Relaxed structures from a DFT study of these cases:
- the reaction HfCl4 → HfCl3* + Cl* at a full inhibitor layer of pyridine (bound by pyridine → C5H4N* + ½ H2; 4.7 per nm²), less one molecule per cell, on bare Cu(111)
- the reaction [C5H4N]* + HfCl4 → Cl* + [C5H4N]HfCl3* at a full inhibitor layer of pyridine (bound by pyridine → C5H4N* + ½ H2; 4.7 per nm²), less one molecule per cell, on bare Cu(111)
- HfCl4 adsorbed on a full inhibitor layer of pyridine (bound by pyridine → C5H4N* + ½ H2; 4.7 per nm²), less one molecule per cell, on bare Cu(111)
- HfCl4 adsorbed on a full inhibitor layer of pyridine (bound by pyridine → C5H4N* + ½ H2; 4.7 per nm²) on bare Cu(111)
- the reaction HfCl4 → HfCl3* + Cl* at a full inhibitor layer of pyridine (bound by pyridine → C5H4N* + ½ H2; 4.7 per nm²) on bare Cu(111)

They can include metastable forms and reference structures, such as a clean host or a free molecule. Learned potentials proposed many of the starting structures, and made any amorphous part.

A slab (C30Cu108H24N6), relaxed in r2SCAN+rVV10 with the first 54 atoms held:
168
Lattice="13.0813 0 0 -6.5407 11.3288 0 0 0 25" pbc="T T F"
Cu 2.907 0 6
Cu 7.267 0 6
Cu 11.628 0 6
Cu 0.727 1.259 6
Cu 5.087 1.259 6
Cu 9.448 1.259 6
Cu -1.454 2.518 6
Cu 2.907 2.518 6
Cu 7.267 2.518 6
Cu 0.727 3.776 6
Cu 5.087 3.776 6
Cu 9.448 3.776 6
Cu -1.454 5.035 6
Cu 2.907 5.035 6
Cu 7.267 5.035 6
Cu -3.634 6.294 6
Cu 0.727 6.294 6
Cu 5.087 6.294 6
Cu -1.454 7.553 6
Cu 2.907 7.553 6
Cu 7.267 7.553 6
Cu -3.634 8.811 6
Cu 0.727 8.811 6
Cu 5.087 8.811 6
Cu -5.814 10.07 6
Cu -1.453 10.07 6
Cu 2.907 10.07 6
Cu 1.454 0 8.056
Cu 5.814 0 8.056
Cu 10.174 0 8.056
Cu -0.727 1.259 8.056
Cu 3.634 1.259 8.056
Cu 7.994 1.259 8.056
Cu 1.454 2.518 8.056
Cu 5.814 2.518 8.056
Cu 10.174 2.518 8.056
Cu -0.727 3.776 8.056
Cu 3.634 3.776 8.056
Cu 7.994 3.776 8.056
Cu -2.907 5.035 8.056
Cu 1.454 5.035 8.056
Cu 5.814 5.035 8.056
Cu -0.727 6.294 8.056
Cu 3.634 6.294 8.056
Cu 7.994 6.294 8.056
Cu -2.907 7.553 8.056
Cu 1.454 7.553 8.056
Cu 5.814 7.553 8.056
Cu -5.087 8.811 8.056
Cu -0.727 8.811 8.056
Cu 3.634 8.811 8.056
Cu -2.907 10.07 8.056
Cu 1.454 10.07 8.056
Cu 5.814 10.07 8.056
Cu 8.697 7.531 10.047
Cu -0.002 0.017 10.099
Cu 8.715 0.012 10.136
Cu 2.175 1.247 10.052
Cu 6.547 1.243 10.06
Cu 10.903 1.249 10.147
Cu 8.743 2.504 10.103
Cu 6.52 3.776 10.141
Cu 10.901 3.771 10.06
Cu 0.009 4.999 10.113
Cu 4.358 4.997 10.099
Cu 8.702 5.019 10.147
Cu -2.222 6.283 10.091
Cu 2.174 6.271 10.069
Cu -0.009 7.54 10.062
Cu 4.366 7.551 10.11
Cu -2.179 8.807 10.093
Cu 2.178 8.804 10.063
Cu 6.525 8.79 10.136
Cu -4.397 10.053 10.075
Cu -0.016 10.064 10.112
Cu 4.376 10.065 10.119
Cu -2.162 11.313 10.104
Cu -0.005 2.513 10.173
Cu 4.368 2.485 10.163
Cu 2.182 3.76 10.151
Cu 6.513 6.272 10.159
Cu 7.296 2.477 12.048
Cu -3.626 11.267 12.044
Cu 2.93 2.396 12.148
Cu -1.471 5.101 12.084
Cu 2.875 5.102 12.134
Cu 0.695 6.333 12.112
Cu -1.451 7.515 12.1
Cu 2.842 7.575 12.08
Cu -3.669 8.814 12.052
Cu 0.726 8.781 12.093
Cu 2.882 10.016 12.093
Cu -5.801 10.095 12.134
Cu 11.686 0.039 12.171
Cu 9.415 1.132 12.218
Cu 5.164 1.186 12.198
Cu 0.794 1.261 12.194
Cu -1.471 2.614 12.181
Cu 5.076 3.655 12.248
Cu 9.498 3.794 12.151
Cu 7.235 4.918 12.224
Cu 5.009 6.266 12.169
Cu -3.631 6.365 12.185
Cu 7.306 7.542 12.162
Cu 5.073 8.724 12.206
Cu -1.518 9.92 12.204
Cu 0.705 11.3 12.184
Cu 0.689 3.889 12.257
C 1.848 2.083 13.834
C 10.3 3.023 13.839
C 4.034 5.539 13.811
C 8.185 6.792 13.831
C 6.002 0.329 13.859
C 5.619 10.682 13.93
N 9.765 1.779 14.059
N 1.158 3.244 14.09
N 4.55 4.296 14.083
N 7.652 5.551 14.076
N 5.502 9.324 14.052
N -1.153 10.45 14.076
H 2.855 0.413 14.743
H 3.085 7.266 14.674
H -4.055 8.542 14.75
H 7.009 1.954 14.824
H -2.003 4.779 14.8
C 2.301 1.328 14.932
C 3.519 6.292 14.885
C 8.629 7.547 14.931
C 6.493 1.013 14.983
H -0.576 1.173 15.017
C 10.669 3.786 14.961
C 12.412 0.096 15.093
H 5.612 7.627 15.211
C 5.667 8.709 15.226
H 9.221 0.275 15.349
C 9.616 1.284 15.286
C 0.908 3.645 15.337
C 4.561 3.813 15.327
C 7.583 5.058 15.311
H -1.75 8.948 15.343
C -1.279 9.926 15.293
H 4.936 2.804 15.445
H 7.178 4.057 15.406
H 0.38 4.588 15.437
C 2.03 1.734 16.23
C 10.483 3.291 16.245
C 3.585 5.816 16.184
C 8.537 7.046 16.222
C 6.346 0.49 16.259
C 5.989 10.799 16.324
C 9.948 2.019 16.417
C 1.312 2.906 16.441
C 4.117 4.551 16.412
C 8.004 5.777 16.421
C 5.895 9.413 16.396
C -0.821 10.587 16.425
H 3.217 6.418 17.009
H 6.731 1.031 17.119
H 2.373 1.139 17.071
H 10.752 3.894 17.106
H -4.211 7.642 17.066
H 12.707 0.059 17.218
H 6.01 8.88 17.33
H 9.805 1.588 17.401
H 1.088 3.263 17.439
H 4.162 4.125 17.407
H 7.918 5.342 17.409
H -0.936 10.139 17.403

A slab (C30Cl4Cu108H24HfN6), relaxed in r2SCAN+rVV10 with the first 54 atoms held:
173
Lattice="13.0813 0 0 -6.5407 11.3288 0 0 0 27.5" pbc="T T F"
Cu 2.907 0 6
Cu 7.267 0 6
Cu 11.628 0 6
Cu 0.727 1.259 6
Cu 5.087 1.259 6
Cu 9.448 1.259 6
Cu -1.454 2.518 6
Cu 2.907 2.518 6
Cu 7.267 2.518 6
Cu 0.727 3.776 6
Cu 5.087 3.776 6
Cu 9.448 3.776 6
Cu -1.454 5.035 6
Cu 2.907 5.035 6
Cu 7.267 5.035 6
Cu -3.634 6.294 6
Cu 0.727 6.294 6
Cu 5.087 6.294 6
Cu -1.454 7.553 6
Cu 2.907 7.553 6
Cu 7.267 7.553 6
Cu -3.634 8.811 6
Cu 0.727 8.811 6
Cu 5.087 8.811 6
Cu -5.814 10.07 6
Cu -1.453 10.07 6
Cu 2.907 10.07 6
Cu 1.454 0 8.055
Cu 5.814 0 8.055
Cu 10.174 0 8.055
Cu -0.727 1.259 8.055
Cu 3.634 1.259 8.055
Cu 7.994 1.259 8.055
Cu 1.454 2.518 8.055
Cu 5.814 2.518 8.055
Cu 10.174 2.518 8.055
Cu -0.727 3.776 8.055
Cu 3.634 3.776 8.055
Cu 7.994 3.776 8.055
Cu -2.907 5.035 8.055
Cu 1.454 5.035 8.055
Cu 5.814 5.035 8.055
Cu -0.727 6.294 8.055
Cu 3.634 6.294 8.055
Cu 7.994 6.294 8.055
Cu -2.907 7.553 8.055
Cu 1.454 7.553 8.055
Cu 5.814 7.553 8.055
Cu -5.087 8.811 8.055
Cu -0.727 8.811 8.055
Cu 3.634 8.811 8.055
Cu -2.907 10.07 8.055
Cu 1.454 10.07 8.055
Cu 5.814 10.07 8.055
Cu 2.187 1.25 10.05
Cu 13.069 0.011 10.114
Cu 10.912 1.227 10.137
Cu 6.548 1.252 10.062
Cu 0.007 2.527 10.145
Cu 8.748 2.504 10.105
Cu 10.895 3.764 10.076
Cu 0.01 4.994 10.098
Cu 4.365 5.001 10.097
Cu -2.202 6.274 10.054
Cu 2.185 6.271 10.075
Cu -0.004 7.548 10.067
Cu 8.702 7.517 10.083
Cu 4.371 7.558 10.103
Cu -2.193 8.808 10.09
Cu 2.167 8.798 10.065
Cu 6.518 8.801 10.129
Cu -4.395 10.055 10.082
Cu -0.019 10.061 10.119
Cu 4.344 10.059 10.137
Cu -2.166 11.325 10.101
Cu 2.161 11.321 10.118
Cu 4.378 2.504 10.155
Cu 2.193 3.767 10.153
Cu 6.532 3.792 10.151
Cu 8.714 4.997 10.166
Cu 6.535 6.259 10.175
Cu -3.642 11.287 12.044
Cu 9.392 1.151 12.142
Cu 0.774 1.293 12.111
Cu 2.951 2.407 12.141
Cu 7.309 2.523 12.053
Cu -1.424 5.065 12.071
Cu -3.572 6.328 12.13
Cu 0.704 6.3 12.072
Cu -1.454 7.52 12.064
Cu 7.258 7.548 12.147
Cu 2.865 7.552 12.07
Cu -3.691 8.785 12.076
Cu 0.662 8.754 12.108
Cu 2.85 10.034 12.121
Cu 7.196 0.018 12.168
Cu 5.158 1.245 12.182
Cu -1.416 2.549 12.158
Cu 5.127 3.711 12.242
Cu 9.559 3.742 12.232
Cu 2.917 5.107 12.162
Cu 5.045 6.304 12.155
Cu 5.031 8.781 12.218
Cu -1.567 9.948 12.185
Cu -5.794 10.1 12.159
Cu 5.096 11.29 12.241
Cu 0.743 3.87 12.274
Cu 7.308 4.993 12.33
C 5.957 0.379 13.846
C 10.515 2.696 13.833
C 4.16 5.605 13.826
C 5.878 10.307 13.788
C 2.204 2.377 13.936
N 9.808 1.542 14.008
C 9.289 5.915 13.982
Cl 1.777 9.249 14.047
N -1.293 10.556 14.042
N 1.389 3.451 14.139
N 4.667 4.36 14.079
N 8.145 5.212 14.218
N 5.39 9.02 14.313
H 0.692 0.517 14.413
H 6.248 7.037 14.483
C -6.127 10.806 14.513
C 6.462 8.094 14.58
H 3.255 7.345 14.727
H 7.09 1.913 14.832
H -1.465 4.217 14.841
H 3.261 0.774 14.892
C 3.665 6.359 14.907
H -2.062 6.826 14.862
C 6.502 1.011 14.973
C 11.056 3.304 14.97
C 2.616 1.631 15.05
C -2.98 6.283 15.067
H 9.093 0.051 15.233
C 9.636 0.987 15.206
C 7.606 8.582 15.195
C 4.678 3.864 15.32
H -2.076 9.131 15.301
C -1.492 10.045 15.256
H 5.057 2.856 15.426
C 1.044 3.828 15.376
C -5.389 9.969 15.423
H 0.473 4.748 15.452
C 7.815 4.869 15.472
H 6.902 4.304 15.588
H 8.346 7.897 15.58
H -4.592 10.387 16.02
C 6.316 0.481 16.243
C 10.873 2.749 16.228
C 3.72 5.862 16.199
C 2.176 1.957 16.323
C 10.148 1.572 16.354
C 4.236 4.589 16.411
C -3.343 5.961 16.364
C -0.974 10.648 16.394
C 1.391 3.091 16.495
Hf 5.561 9.289 16.477
C 8.571 5.233 16.572
H 3.359 6.461 17.026
Cl 3.246 9.343 17.037
H 6.761 0.962 17.108
H -1.777 3.219 17.105
H 2.452 1.349 17.178
H -2.729 6.266 17.205
H 10.01 1.086 17.31
H 4.285 4.156 17.402
H -1.137 10.203 17.367
H 1.062 3.406 17.477
H 8.241 4.959 17.565
Cl 6.077 11.203 17.82
Cl 6.2 7.55 17.944

A slab (C30Cl4Cu108H24HfN6), relaxed in r2SCAN+rVV10 with the first 54 atoms held:
173
Lattice="13.0813 0 0 -6.5407 11.3288 0 0 0 27.5" pbc="T T F"
Cu 2.907 0 6
Cu 7.267 0 6
Cu 11.628 0 6
Cu 0.727 1.259 6
Cu 5.087 1.259 6
Cu 9.448 1.259 6
Cu -1.454 2.518 6
Cu 2.907 2.518 6
Cu 7.267 2.518 6
Cu 0.727 3.776 6
Cu 5.087 3.776 6
Cu 9.448 3.776 6
Cu -1.454 5.035 6
Cu 2.907 5.035 6
Cu 7.267 5.035 6
Cu -3.634 6.294 6
Cu 0.727 6.294 6
Cu 5.087 6.294 6
Cu -1.454 7.553 6
Cu 2.907 7.553 6
Cu 7.267 7.553 6
Cu -3.634 8.811 6
Cu 0.727 8.811 6
Cu 5.087 8.811 6
Cu -5.814 10.07 6
Cu -1.453 10.07 6
Cu 2.907 10.07 6
Cu 1.454 0 8.055
Cu 5.814 0 8.055
Cu 10.174 0 8.055
Cu -0.727 1.259 8.055
Cu 3.634 1.259 8.055
Cu 7.994 1.259 8.055
Cu 1.454 2.518 8.055
Cu 5.814 2.518 8.055
Cu 10.174 2.518 8.055
Cu -0.727 3.776 8.055
Cu 3.634 3.776 8.055
Cu 7.994 3.776 8.055
Cu -2.907 5.035 8.055
Cu 1.454 5.035 8.055
Cu 5.814 5.035 8.055
Cu -0.727 6.294 8.055
Cu 3.634 6.294 8.055
Cu 7.994 6.294 8.055
Cu -2.907 7.553 8.055
Cu 1.454 7.553 8.055
Cu 5.814 7.553 8.055
Cu -5.087 8.811 8.055
Cu -0.727 8.811 8.055
Cu 3.634 8.811 8.055
Cu -2.907 10.07 8.055
Cu 1.454 10.07 8.055
Cu 5.814 10.07 8.055
Cu 8.695 0.007 10.108
Cu 13.071 0.011 10.112
Cu 2.184 1.246 10.053
Cu 6.543 1.249 10.063
Cu 10.907 1.229 10.136
Cu 0.004 2.527 10.141
Cu 8.744 2.507 10.104
Cu 2.194 3.757 10.139
Cu 10.897 3.766 10.059
Cu 0.019 5.01 10.115
Cu 4.368 5.001 10.086
Cu -2.197 6.29 10.084
Cu 2.17 6.266 10.077
Cu -0.012 7.538 10.083
Cu 8.703 7.523 10.079
Cu 4.373 7.557 10.085
Cu -2.184 8.797 10.117
Cu 2.15 8.794 10.071
Cu 6.516 8.804 10.132
Cu -4.397 10.052 10.087
Cu -0.021 10.053 10.138
Cu 4.358 10.059 10.108
Cu -2.169 11.32 10.104
Cu 4.379 2.502 10.161
Cu 6.532 3.791 10.152
Cu 8.717 5.008 10.157
Cu 6.538 6.26 10.161
Cu -1.444 5.041 12.048
Cu 2.877 7.566 12.041
Cu 9.386 1.129 12.15
Cu 0.765 1.28 12.119
Cu 2.948 2.396 12.142
Cu 7.301 2.512 12.051
Cu 2.927 5.083 12.118
Cu 0.726 6.289 12.128
Cu 5.051 6.305 12.13
Cu -1.456 7.527 12.134
Cu 7.253 7.554 12.126
Cu -3.703 8.794 12.088
Cu 2.837 10.027 12.072
Cu -3.655 11.28 12.051
Cu 5.163 1.232 12.182
Cu -1.426 2.553 12.154
Cu 9.539 3.749 12.191
Cu 0.743 3.841 12.246
Cu -3.591 6.339 12.153
Cu 0.724 8.803 12.155
Cu 5 8.78 12.221
Cu -1.567 9.965 12.19
Cu -5.818 10.099 12.181
Cu 0.675 11.321 12.203
Cu 5.081 11.294 12.217
Cu 5.121 3.702 12.255
Cu 7.293 4.989 12.305
C 10.497 2.783 13.811
C 4.127 5.632 13.774
C 5.831 10.353 13.789
C 5.994 0.35 13.856
C 2.173 2.366 13.928
N 9.784 1.633 13.987
C 9.162 5.999 14.011
N 1.346 3.435 14.122
N 4.627 4.395 14.077
Cl 0.134 7.431 14.107
N -1.286 10.546 14.057
N 8.052 5.228 14.191
N 5.339 9.05 14.269
H 0.507 0.62 14.525
H 6.273 7.104 14.51
H 3.107 7.361 14.568
C 6.776 10.907 14.632
C 6.404 8.168 14.672
H 7.031 1.946 14.848
H -1.569 4.362 14.827
C 3.53 6.389 14.798
H 3.225 0.766 14.901
C 6.443 1.046 14.99
C 2.574 1.621 15.048
C 10.961 3.441 14.953
H -2.29 6.994 14.986
C -3.189 6.407 15.136
H 8.987 0.195 15.219
C 9.536 1.126 15.191
C 4.561 3.922 15.325
H -2.185 9.2 15.324
C -1.583 10.101 15.276
C 0.967 3.801 15.351
H 0.392 4.718 15.419
C 7.682 4.854 15.424
C 7.438 8.714 15.41
H 4.95 2.923 15.477
H 6.804 4.228 15.488
C -5.665 10.107 15.643
H 8.165 8.071 15.883
C 3.486 5.908 16.095
C 10.701 2.933 16.218
C 6.161 0.579 16.267
C 9.971 1.759 16.345
C 2.11 1.944 16.314
H -4.969 10.56 16.333
C 4.027 4.657 16.368
C 9.487 6.05 16.413
Hf 5.229 9.288 16.439
C -1.14 10.754 16.419
C 1.3 3.061 16.474
Cl 2.836 9.333 16.516
C 8.356 5.256 16.563
H 3.033 6.502 16.88
H 6.535 1.108 17.138
H 11.068 3.445 17.101
H 2.39 1.346 17.175
H 9.766 1.316 17.309
H -3.035 6.382 17.282
H 0.945 3.367 17.449
H 4.016 4.244 17.368
H -1.378 10.357 17.397
H 7.996 4.952 17.537
Cl 5.524 11.139 17.925
Cl 5.704 7.542 17.959

A slab (C30Cu108H24N6), relaxed in r2SCAN+rVV10 with the first 54 atoms held:
168
Lattice="13.0813 0 0 -6.5407 11.3288 0 0 0 25" pbc="T T F"
Cu 2.907 0 6
Cu 7.267 0 6
Cu 11.628 0 6
Cu 0.727 1.259 6
Cu 5.087 1.259 6
Cu 9.448 1.259 6
Cu -1.454 2.518 6
Cu 2.907 2.518 6
Cu 7.267 2.518 6
Cu 0.727 3.776 6
Cu 5.087 3.776 6
Cu 9.448 3.776 6
Cu -1.454 5.035 6
Cu 2.907 5.035 6
Cu 7.267 5.035 6
Cu -3.634 6.294 6
Cu 0.727 6.294 6
Cu 5.087 6.294 6
Cu -1.454 7.553 6
Cu 2.907 7.553 6
Cu 7.267 7.553 6
Cu -3.634 8.811 6
Cu 0.727 8.811 6
Cu 5.087 8.811 6
Cu -5.814 10.07 6
Cu -1.453 10.07 6
Cu 2.907 10.07 6
Cu 1.454 0 8.056
Cu 5.814 0 8.056
Cu 10.174 0 8.056
Cu -0.727 1.259 8.056
Cu 3.634 1.259 8.056
Cu 7.994 1.259 8.056
Cu 1.454 2.518 8.056
Cu 5.814 2.518 8.056
Cu 10.174 2.518 8.056
Cu -0.727 3.776 8.056
Cu 3.634 3.776 8.056
Cu 7.994 3.776 8.056
Cu -2.907 5.035 8.056
Cu 1.454 5.035 8.056
Cu 5.814 5.035 8.056
Cu -0.727 6.294 8.056
Cu 3.634 6.294 8.056
Cu 7.994 6.294 8.056
Cu -2.907 7.553 8.056
Cu 1.454 7.553 8.056
Cu 5.814 7.553 8.056
Cu -5.087 8.811 8.056
Cu -0.727 8.811 8.056
Cu 3.634 8.811 8.056
Cu -2.907 10.07 8.056
Cu 1.454 10.07 8.056
Cu 5.814 10.07 8.056
Cu 8.696 7.531 10.047
Cu -0.001 0.017 10.099
Cu 8.714 0.012 10.134
Cu 2.175 1.247 10.051
Cu 6.547 1.243 10.061
Cu 10.903 1.249 10.146
Cu 8.743 2.505 10.103
Cu 2.181 3.76 10.149
Cu 6.522 3.776 10.14
Cu 10.9 3.771 10.061
Cu 0.008 5 10.113
Cu 4.358 4.996 10.1
Cu 8.703 5.02 10.147
Cu -2.224 6.283 10.092
Cu 2.174 6.271 10.068
Cu -0.011 7.54 10.061
Cu 4.366 7.549 10.11
Cu -2.181 8.807 10.093
Cu 2.177 8.803 10.063
Cu 6.525 8.792 10.14
Cu -4.399 10.054 10.078
Cu -0.017 10.064 10.111
Cu 4.375 10.064 10.118
Cu -2.163 11.314 10.106
Cu -0.005 2.512 10.172
Cu 4.371 2.485 10.161
Cu 6.512 6.271 10.159
Cu 7.3 2.478 12.048
Cu -3.628 11.27 12.047
Cu 2.934 2.398 12.141
Cu -1.472 5.1 12.087
Cu 2.873 5.101 12.134
Cu 0.693 6.332 12.111
Cu -1.453 7.516 12.098
Cu 2.84 7.573 12.079
Cu -3.674 8.818 12.054
Cu 0.724 8.781 12.092
Cu 2.881 10.015 12.091
Cu -5.807 10.105 12.149
Cu 11.686 0.039 12.167
Cu 9.419 1.133 12.214
Cu 5.167 1.184 12.201
Cu 0.796 1.267 12.191
Cu -1.47 2.613 12.181
Cu 5.081 3.654 12.244
Cu 9.498 3.799 12.152
Cu 7.236 4.922 12.224
Cu 5.005 6.265 12.175
Cu -3.63 6.372 12.185
Cu 7.301 7.544 12.158
Cu 5.064 8.723 12.204
Cu -1.521 9.921 12.201
Cu 0.708 11.301 12.183
Cu 0.687 3.888 12.258
C 1.883 2.104 13.834
C 10.27 3.037 13.844
C 4.025 5.522 13.813
C 8.182 6.807 13.832
C 6.011 0.321 13.861
C 5.67 10.673 13.914
N 5.518 9.32 14.046
N 9.769 1.778 14.056
N 1.166 3.248 14.089
N 4.563 4.287 14.081
N 7.667 5.559 14.076
N -1.149 10.444 14.074
H 2.922 0.455 14.746
H 3.062 7.235 14.687
H 7.031 1.936 14.832
H -2.059 4.798 14.815
H -4.089 8.57 14.754
C 2.345 1.356 14.933
C 3.512 6.268 14.893
C 8.614 7.569 14.934
C 6.513 0.996 14.987
H -0.495 1.164 14.991
C 10.642 3.793 14.969
C 12.473 0.09 15.073
H 5.58 7.629 15.219
C 5.664 8.709 15.224
H 9.283 0.244 15.335
C 9.656 1.262 15.279
C 0.897 3.639 15.336
C 4.594 3.804 15.325
C 7.609 5.061 15.31
H -1.745 8.936 15.335
C -1.269 9.911 15.288
H 4.985 2.801 15.438
H 7.224 4.053 15.404
H 0.343 4.567 15.434
C 2.058 1.752 16.23
C 10.498 3.274 16.249
C 3.595 5.791 16.191
C 8.527 7.065 16.223
C 6.374 0.463 16.26
C 6.033 10.798 16.308
C 9.997 1.987 16.413
C 1.313 2.908 16.44
C 4.146 4.533 16.414
C 8.017 5.786 16.421
C 5.909 9.416 16.39
C -0.797 10.561 16.421
H 3.226 6.388 17.019
H 6.77 0.994 17.121
H 2.412 1.165 17.072
H 10.773 3.869 17.114
H -4.235 7.667 17.068
H 12.763 0.061 17.198
H 6.009 8.886 17.329
H 9.888 1.539 17.393
H 1.075 3.257 17.438
H 4.204 4.106 17.408
H 7.938 5.348 17.408
H -0.904 10.103 17.397
